Relaxed structures from a DFT study of SiIN(CH3)2 adsorbed on Si-terminated TaSi2(10-12)

They can include metastable forms and reference structures, such as a clean host or a free molecule. Learned potentials proposed many of the starting structures, and made any amorphous part.

A slab (C2H6INSi61Ta27), relaxed in rev-vdW-DF2 with the first 45 atoms held:
98
Lattice="14.3049 0 0 -4.6427 10.6756 0 0 0 25" pbc="T T F"
Si 10.787 1.638 6
Si 6.519 2.264 6.038
Si -0.298 5.197 6
Si 9.74 5.822 6.038
Si 2.923 8.755 6
Si -1.344 9.381 6.038
Si 13.721 0.529 6.488
Si 2.636 4.087 6.488
Si 5.857 7.646 6.488
Ta 8.317 0.564 6.88
Si 4.068 1.101 6.86
Ta 11.538 4.123 6.88
Si 7.289 4.66 6.86
Ta 0.454 7.681 6.88
Si 10.509 8.218 6.86
Ta 0.257 3.004 7.31
Ta 3.478 6.563 7.31
Ta 6.698 10.121 7.31
Ta 1.67 0.107 7.74
Ta 4.891 3.665 7.74
Ta 8.112 7.224 7.74
Si 9.069 3.049 7.759
Si -2.015 6.607 7.759
Si 1.205 10.166 7.759
Si 12.182 1.921 8.132
Si 1.098 5.48 8.132
Si 4.319 9.038 8.132
Si 6.761 2.045 8.581
Si 2.493 2.671 8.62
Si 9.981 5.604 8.581
Si 5.714 6.229 8.62
Si -1.103 9.162 8.581
Si 8.935 9.788 8.62
Si 9.695 0.936 9.069
Si -1.389 4.494 9.069
Si 1.831 8.053 9.069
Si 0.042 1.508 9.442
Si 3.263 5.067 9.442
Si 6.483 8.625 9.442
Ta 4.291 0.971 9.461
Ta 7.512 4.53 9.461
Ta 10.733 8.088 9.461
Ta 10.536 3.411 9.891
Ta -0.548 6.97 9.891
Ta 2.672 10.528 9.891
Ta 11.955 0.519 10.298
Si 5.04 3.439 10.307
Ta 0.865 4.072 10.298
Si 8.275 7.018 10.336
Ta 4.076 7.63 10.285
Si -2.811 10.557 10.317
Si 8.183 2.316 10.688
Si 11.417 5.866 10.682
Si 0.319 9.439 10.695
Si 12.772 3.082 11.172
Si 1.692 6.638 11.171
Si 9.146 9.562 11.207
Si 4.915 10.185 11.154
Si 2.697 2.454 11.272
Si 5.886 6.021 11.275
Si 5.646 1.348 11.711
Si 8.901 4.887 11.684
Si -2.182 8.448 11.698
Ta 0.264 1.407 12.023
Ta 3.503 4.959 12.023
Ta 6.721 8.535 12.087
Si 10.387 1.93 12.205
Si -0.675 5.477 12.213
Si 2.53 9.053 12.207
Ta 3.332 0.221 12.396
Ta 6.545 3.768 12.372
Ta 9.79 7.347 12.418
Ta 7.91 0.913 12.832
Ta 11.132 4.475 12.837
Ta 0.055 8.033 12.846
Si 12.167 0.33 12.922
Si 1.123 3.822 12.943
Si 4.291 7.419 12.903
Si 4.175 2.66 13.244
Si -3.669 9.811 13.161
Si 7.409 6.154 13.277
Si 12.764 2.663 13.589
Si 8.847 3.313 13.61
Si 1.691 6.207 13.576
Si -2.188 6.865 13.621
Si 4.988 9.862 13.579
Si 1.008 10.432 13.628
Si 8.175 8.313 14.248
N 7.534 6.723 15.134
H 5.516 7.38 15.293
H 9.487 5.96 15.482
C 6.248 6.799 15.868
H 5.855 5.782 16.03
C 8.52 6.025 15.995
H 8.164 5.008 16.225
I 8.377 9.855 16.271
H 6.413 7.29 16.839
H 8.635 6.594 16.931

A slab (C2H6INSi61Ta27), relaxed in rev-vdW-DF2 with the first 45 atoms held:
98
Lattice="14.3049 0 0 -4.6427 10.6756 0 0 0 25" pbc="T T F"
Si 10.787 1.638 6
Si 6.519 2.264 6.038
Si -0.298 5.197 6
Si 9.74 5.822 6.038
Si 2.923 8.755 6
Si -1.344 9.381 6.038
Si 13.721 0.529 6.488
Si 2.636 4.087 6.488
Si 5.857 7.646 6.488
Ta 8.317 0.564 6.88
Si 4.068 1.101 6.86
Ta 11.538 4.123 6.88
Si 7.289 4.66 6.86
Ta 0.454 7.681 6.88
Si 10.509 8.218 6.86
Ta 0.257 3.004 7.31
Ta 3.478 6.563 7.31
Ta 6.698 10.121 7.31
Ta 1.67 0.107 7.74
Ta 4.891 3.665 7.74
Ta 8.112 7.224 7.74
Si 9.069 3.049 7.759
Si -2.015 6.607 7.759
Si 1.205 10.166 7.759
Si 12.182 1.921 8.132
Si 1.098 5.48 8.132
Si 4.319 9.038 8.132
Si 6.761 2.045 8.581
Si 2.493 2.671 8.62
Si 9.981 5.604 8.581
Si 5.714 6.229 8.62
Si -1.103 9.162 8.581
Si 8.935 9.788 8.62
Si 9.695 0.936 9.069
Si -1.389 4.494 9.069
Si 1.831 8.053 9.069
Si 0.042 1.508 9.442
Si 3.263 5.067 9.442
Si 6.483 8.625 9.442
Ta 4.291 0.971 9.461
Ta 7.512 4.53 9.461
Ta 10.733 8.088 9.461
Ta 10.536 3.411 9.891
Ta -0.548 6.97 9.891
Ta 2.672 10.528 9.891
Ta 11.947 0.516 10.303
Si 5.053 3.453 10.312
Ta 0.875 4.067 10.307
Si 8.267 7.004 10.312
Ta 4.085 7.624 10.289
Si -2.829 10.562 10.305
Si 8.18 2.317 10.691
Si 11.401 5.882 10.695
Si 0.328 9.446 10.694
Si 12.773 3.087 11.175
Si 1.682 6.64 11.17
Si 9.136 9.569 11.241
Si 4.918 10.199 11.175
Si 2.719 2.45 11.311
Si 5.927 6.022 11.257
Si 8.878 4.926 11.716
Si -2.223 8.463 11.71
Si 5.605 1.376 11.804
Ta 0.277 1.415 12.018
Ta 3.499 4.999 12.008
Ta 6.729 8.527 12.029
Si 10.412 1.921 12.212
Si -0.688 5.48 12.212
Si 2.559 9.031 12.187
Ta 3.303 0.169 12.395
Ta 6.57 3.794 12.378
Ta 9.768 7.346 12.387
Ta 7.915 0.918 12.829
Ta 11.14 4.481 12.844
Ta 0.054 8.036 12.829
Si 12.219 0.27 12.949
Si 4.346 7.389 12.925
Si 1.111 3.834 12.957
Si 7.37 6.224 13.25
Si -3.757 9.785 13.245
Si 4.212 2.878 13.325
Si 12.759 2.641 13.582
Si 8.885 3.3 13.606
Si 1.678 6.212 13.586
Si -2.202 6.874 13.628
Si 4.894 9.767 13.581
Si 0.989 10.397 13.708
Si 3.481 1.157 14.746
N 5.023 0.439 15.526
H 6.213 2.196 15.577
H -0.605 9.257 15.878
C 5.947 1.356 16.232
C 0.074 9.949 16.399
H 6.864 0.812 16.506
I 1.983 1.853 16.621
H 1.008 9.419 16.64
H 5.461 1.74 17.143
H -0.404 10.299 17.327

A slab (C2H6INSi61Ta27), relaxed in rev-vdW-DF2 with the first 45 atoms held:
98
Lattice="14.3049 0 0 -4.6427 10.6756 0 0 0 25" pbc="T T F"
Si 10.787 1.638 6
Si 6.519 2.264 6.038
Si -0.298 5.197 6
Si 9.74 5.822 6.038
Si 2.923 8.755 6
Si -1.344 9.381 6.038
Si 13.721 0.529 6.488
Si 2.636 4.087 6.488
Si 5.857 7.646 6.488
Ta 8.317 0.564 6.88
Si 4.068 1.101 6.86
Ta 11.538 4.123 6.88
Si 7.289 4.66 6.86
Ta 0.454 7.681 6.88
Si 10.509 8.218 6.86
Ta 0.257 3.004 7.31
Ta 3.478 6.563 7.31
Ta 6.698 10.121 7.31
Ta 1.67 0.107 7.74
Ta 4.891 3.665 7.74
Ta 8.112 7.224 7.74
Si 9.069 3.049 7.759
Si -2.015 6.607 7.759
Si 1.205 10.166 7.759
Si 12.182 1.921 8.132
Si 1.098 5.48 8.132
Si 4.319 9.038 8.132
Si 6.761 2.045 8.581
Si 2.493 2.671 8.62
Si 9.981 5.604 8.581
Si 5.714 6.229 8.62
Si -1.103 9.162 8.581
Si 8.935 9.788 8.62
Si 9.695 0.936 9.069
Si -1.389 4.494 9.069
Si 1.831 8.053 9.069
Si 0.042 1.508 9.442
Si 3.263 5.067 9.442
Si 6.483 8.625 9.442
Ta 4.291 0.971 9.461
Ta 7.512 4.53 9.461
Ta 10.733 8.088 9.461
Ta 10.536 3.411 9.891
Ta -0.548 6.97 9.891
Ta 2.672 10.528 9.891
Ta 11.947 0.51 10.298
Si 5.046 3.445 10.317
Ta 0.871 4.068 10.298
Si 8.269 7.001 10.325
Ta 4.082 7.635 10.3
Si -2.814 10.556 10.313
Si 8.177 2.326 10.704
Si 11.395 5.878 10.716
Si 0.315 9.44 10.69
Si 12.79 3.061 11.159
Si 5.916 6.02 11.243
Si 1.694 6.64 11.178
Si 9.143 9.57 11.235
Si 4.909 10.194 11.172
Si 2.712 2.457 11.256
Si 5.645 1.367 11.727
Si 8.879 4.917 11.664
Si -2.228 8.482 11.716
Ta 0.295 1.404 12.021
Ta 3.505 4.968 12.027
Ta 6.721 8.525 12.018
Si 10.424 1.887 12.209
Si -0.673 5.466 12.204
Si 2.541 9.042 12.216
Ta 3.321 0.227 12.398
Ta 6.542 3.807 12.407
Ta 9.739 7.343 12.474
Ta 7.915 0.901 12.846
Ta 11.13 4.446 12.841
Ta 0.057 8.044 12.827
Si 12.235 0.227 12.943
Si 1.13 3.834 12.937
Si 4.338 7.376 12.943
Si 7.381 6.248 13.239
Si -3.735 9.811 13.224
Si 4.136 2.671 13.254
Si 8.854 3.271 13.543
Si 12.784 2.63 13.557
Si 1.679 6.214 13.587
Si 4.894 9.748 13.578
Si 1.008 10.421 13.623
Si -2.157 6.868 13.687
Si 10.052 5.925 14.704
N -2.716 6.725 15.544
H -1.698 4.876 15.779
H -3.584 8.648 15.754
C -1.846 5.814 16.331
C -2.903 7.983 16.3
H -1.931 8.486 16.428
H -0.87 6.297 16.5
I 8.62 5.521 16.77
H -2.325 5.598 17.298
H -3.333 7.751 17.286

A slab (C2H6INSi61Ta27), relaxed in rev-vdW-DF2 with the first 45 atoms held:
98
Lattice="14.3049 0 0 -4.6427 10.6756 0 0 0 25" pbc="T T F"
Si 10.787 1.638 6
Si 6.519 2.264 6.038
Si -0.298 5.197 6
Si 9.74 5.822 6.038
Si 2.923 8.755 6
Si -1.344 9.381 6.038
Si 13.721 0.529 6.488
Si 2.636 4.087 6.488
Si 5.857 7.646 6.488
Ta 8.317 0.564 6.88
Si 4.068 1.101 6.86
Ta 11.538 4.123 6.88
Si 7.289 4.66 6.86
Ta 0.454 7.681 6.88
Si 10.509 8.218 6.86
Ta 0.257 3.004 7.31
Ta 3.478 6.563 7.31
Ta 6.698 10.121 7.31
Ta 1.67 0.107 7.74
Ta 4.891 3.665 7.74
Ta 8.112 7.224 7.74
Si 9.069 3.049 7.759
Si -2.015 6.607 7.759
Si 1.205 10.166 7.759
Si 12.182 1.921 8.132
Si 1.098 5.48 8.132
Si 4.319 9.038 8.132
Si 6.761 2.045 8.581
Si 2.493 2.671 8.62
Si 9.981 5.604 8.581
Si 5.714 6.229 8.62
Si -1.103 9.162 8.581
Si 8.935 9.788 8.62
Si 9.695 0.936 9.069
Si -1.389 4.494 9.069
Si 1.831 8.053 9.069
Si 0.042 1.508 9.442
Si 3.263 5.067 9.442
Si 6.483 8.625 9.442
Ta 4.291 0.971 9.461
Ta 7.512 4.53 9.461
Ta 10.733 8.088 9.461
Ta 10.536 3.411 9.891
Ta -0.548 6.97 9.891
Ta 2.672 10.528 9.891
Ta 11.956 0.508 10.348
Si 5.043 3.444 10.306
Ta 0.861 4.07 10.299
Si 8.268 7.001 10.317
Ta 4.078 7.632 10.296
Si -2.807 10.564 10.321
Si 8.182 2.329 10.699
Si 11.405 5.884 10.689
Si 0.324 9.433 10.692
Si 2.711 2.458 11.25
Si 12.76 3.09 11.177
Si 5.915 6.013 11.217
Si 1.695 6.638 11.17
Si 9.19 9.585 11.201
Si 4.908 10.198 11.165
Si 5.659 1.371 11.708
Si 8.851 4.932 11.726
Si -2.211 8.455 11.718
Ta 0.28 1.436 11.999
Ta 3.506 4.966 12.028
Ta 6.726 8.528 12.022
Si 10.379 1.94 12.207
Si -0.674 5.473 12.199
Si 2.542 9.046 12.201
Ta 3.357 0.227 12.383
Ta 6.529 3.789 12.375
Ta 9.711 7.376 12.436
Ta 7.914 0.917 12.839
Ta 11.117 4.481 12.829
Ta 0.041 8.029 12.841
Si 1.139 3.819 12.944
Si 4.382 7.397 12.938
Si 12.215 0.273 13.013
Si 7.274 6.184 13.25
Si 4.133 2.659 13.252
Si -3.553 9.942 13.276
Si 12.729 2.663 13.577
Si 8.856 3.31 13.625
Si 1.686 6.213 13.571
Si -2.209 6.836 13.583
Si 4.941 9.807 13.582
Si 1.017 10.428 13.608
Si 8.593 8.919 14.224
N -4.242 9.827 15.104
H -0.259 1.174 15.162
H 10.837 7.902 15.595
C 0.226 0.439 15.813
C -3.511 8.912 16.021
H 1.213 0.829 16.108
I 7.091 8.551 16.25
H -2.487 9.287 16.173
H 13.909 0.279 16.707
H 10.261 8.87 16.982

A slab (C2H6INSi61Ta27), relaxed in rev-vdW-DF2 with the first 45 atoms held:
98
Lattice="14.3049 0 0 -4.6427 10.6756 0 0 0 25" pbc="T T F"
Si 10.787 1.638 6
Si 6.519 2.264 6.038
Si -0.298 5.197 6
Si 9.74 5.822 6.038
Si 2.923 8.755 6
Si -1.344 9.381 6.038
Si 13.721 0.529 6.488
Si 2.636 4.087 6.488
Si 5.857 7.646 6.488
Ta 8.317 0.564 6.88
Si 4.068 1.101 6.86
Ta 11.538 4.123 6.88
Si 7.289 4.66 6.86
Ta 0.454 7.681 6.88
Si 10.509 8.218 6.86
Ta 0.257 3.004 7.31
Ta 3.478 6.563 7.31
Ta 6.698 10.121 7.31
Ta 1.67 0.107 7.74
Ta 4.891 3.665 7.74
Ta 8.112 7.224 7.74
Si 9.069 3.049 7.759
Si -2.015 6.607 7.759
Si 1.205 10.166 7.759
Si 12.182 1.921 8.132
Si 1.098 5.48 8.132
Si 4.319 9.038 8.132
Si 6.761 2.045 8.581
Si 2.493 2.671 8.62
Si 9.981 5.604 8.581
Si 5.714 6.229 8.62
Si -1.103 9.162 8.581
Si 8.935 9.788 8.62
Si 9.695 0.936 9.069
Si -1.389 4.494 9.069
Si 1.831 8.053 9.069
Si 0.042 1.508 9.442
Si 3.263 5.067 9.442
Si 6.483 8.625 9.442
Ta 4.291 0.971 9.461
Ta 7.512 4.53 9.461
Ta 10.733 8.088 9.461
Ta 10.536 3.411 9.891
Ta -0.548 6.97 9.891
Ta 2.672 10.528 9.891
Ta 11.957 0.51 10.3
Si 5.044 3.438 10.306
Ta 0.866 4.057 10.286
Si 8.285 7.003 10.329
Ta 4.08 7.632 10.298
Si -2.813 10.568 10.306
Si 8.177 2.327 10.69
Si 11.381 5.886 10.703
Si 0.314 9.439 10.686
Si 2.707 2.458 11.248
Si 12.769 3.076 11.166
Si 5.904 5.997 11.202
Si 1.701 6.633 11.166
Si 4.909 10.201 11.169
Si 9.135 9.556 11.329
Si 5.66 1.362 11.709
Si 8.857 4.926 11.735
Si -2.253 8.467 11.751
Ta 0.282 1.434 12.008
Ta 3.506 4.957 12.027
Ta 6.708 8.52 12.011
Si 10.377 1.92 12.192
Si -0.641 5.454 12.178
Si 2.542 9.032 12.198
Ta 3.352 0.23 12.359
Ta 6.541 3.779 12.374
Ta 9.694 7.325 12.522
Ta 7.912 0.912 12.83
Ta 11.139 4.457 12.818
Ta 0.058 8.027 12.812
Si 12.147 0.284 12.928
Si 1.141 3.807 12.932
Si 4.353 7.37 12.943
Si 4.151 2.659 13.239
Si 7.233 6.212 13.209
Si -3.599 9.972 13.271
Si 12.77 2.644 13.578
Si 8.879 3.297 13.617
Si 1.674 6.195 13.564
Si -2.198 6.813 13.625
Si 4.861 9.732 13.574
Si 1.008 10.412 13.605
Si -3.309 8.41 14.959
N 9.396 7.616 15.135
H 8.331 9.457 15.105
H 7.344 8.026 15.505
H 10.206 5.707 15.623
C 8.328 8.501 15.647
H 8.438 5.841 15.796
C 9.393 6.373 15.94
H 8.481 8.694 16.723
H 9.511 6.615 17.01
I -2.456 9.11 17.209
